Relaxed structures: Fm-3m TiN(100) on Pa-3 RuTe2(100)

9 cells of TiN(100) on 2 of RuTe2(100), with [01-1] along [011]; the film is strained by +1.1% and +1.1% in the plane and −0.2% along its normal. The learned potential PET-MAD placed the film on the substrate, for up to three pairs of terminations. DFT then relaxed up to 6 Å on each side of the interface, with the rest of the substrate held and the rest of the film rigid, and the same atoms of each slab alone.

The strained slab of Fm-3m TiN(100) alone (54 N and 54 Ti atoms), relaxed in r2SCAN+rVV10:
108
Lattice="6.4169 6.4169 0 -6.4169 6.4169 0 0 0 24" pbc="T T F"
N -0.254 1.895 6.73
N -2.393 4.034 6.73
N 1.885 4.034 6.73
N -4.532 6.173 6.73
N -0.254 6.172 6.73
N 4.024 6.173 6.73
N -2.393 8.311 6.73
N 1.885 8.312 6.73
N -0.254 10.451 6.73
Ti 1.885 1.895 6.89
Ti -0.254 4.033 6.89
Ti 4.024 4.034 6.89
Ti -2.393 6.172 6.89
Ti 1.884 6.172 6.89
Ti 6.162 6.173 6.89
Ti -0.254 8.311 6.89
Ti 4.023 8.311 6.89
Ti 1.885 10.451 6.89
N 1.885 1.895 8.846
N -0.254 4.034 8.846
N 4.024 4.034 8.846
N -2.393 6.173 8.846
N 1.885 6.173 8.846
N 6.163 6.173 8.846
N -0.254 8.312 8.846
N 4.024 8.312 8.846
N 1.885 10.451 8.846
Ti -0.254 1.895 8.907
Ti -2.393 4.034 8.907
Ti 1.885 4.034 8.907
Ti -4.532 6.173 8.907
Ti -0.254 6.173 8.907
Ti 4.024 6.173 8.907
Ti -2.393 8.312 8.907
Ti 1.885 8.312 8.907
Ti -0.254 10.451 8.907
Ti 1.885 1.895 10.946
Ti -0.254 4.034 10.946
Ti 4.024 4.034 10.946
Ti -2.393 6.173 10.946
Ti 1.885 6.173 10.946
Ti 6.163 6.173 10.946
Ti -0.254 8.312 10.946
Ti 4.024 8.312 10.946
Ti 1.885 10.451 10.946
N -0.254 1.895 10.986
N -2.393 4.034 10.986
N 1.885 4.034 10.986
N -4.532 6.173 10.986
N -0.254 6.173 10.986
N 4.024 6.173 10.986
N -2.393 8.312 10.986
N 1.885 8.312 10.986
N -0.254 10.451 10.985
N 1.886 1.894 13.04
N -0.253 4.033 13.04
N 4.025 4.033 13.04
N -2.392 6.172 13.04
N 1.886 6.172 13.04
N 6.164 6.172 13.04
N -0.253 8.311 13.04
N 4.025 8.311 13.04
N 1.886 10.45 13.04
Ti -0.255 1.895 13.068
Ti -2.394 4.034 13.068
Ti 1.884 4.034 13.068
Ti -4.533 6.173 13.068
Ti -0.255 6.173 13.068
Ti 4.023 6.173 13.068
Ti -2.394 8.312 13.068
Ti 1.884 8.312 13.068
Ti -0.255 10.451 13.068
Ti 1.885 1.893 15.142
Ti -0.254 4.032 15.142
Ti 4.024 4.032 15.142
Ti -2.393 6.171 15.142
Ti 1.885 6.171 15.142
Ti 6.163 6.171 15.142
Ti -0.254 8.31 15.142
Ti 4.024 8.31 15.142
Ti 1.885 10.449 15.142
N -0.253 1.893 15.162
N -2.392 4.032 15.162
N 1.886 4.032 15.162
N -4.531 6.171 15.162
N -0.253 6.171 15.162
N 4.025 6.171 15.162
N -2.392 8.31 15.162
N 1.886 8.31 15.162
N -0.253 10.449 15.162
Ti -0.252 1.892 17.132
Ti -2.391 4.031 17.132
Ti 1.887 4.031 17.132
Ti -4.53 6.17 17.132
Ti -0.252 6.17 17.132
Ti 4.026 6.17 17.132
Ti -2.391 8.309 17.132
Ti 1.887 8.309 17.132
Ti -0.252 10.448 17.132
N 1.888 1.895 17.303
N -0.251 4.034 17.303
N 4.027 4.034 17.303
N -2.39 6.173 17.303
N 1.888 6.173 17.303
N 6.166 6.173 17.303
N -0.251 8.312 17.303
N 4.027 8.312 17.303
N 1.888 10.451 17.303
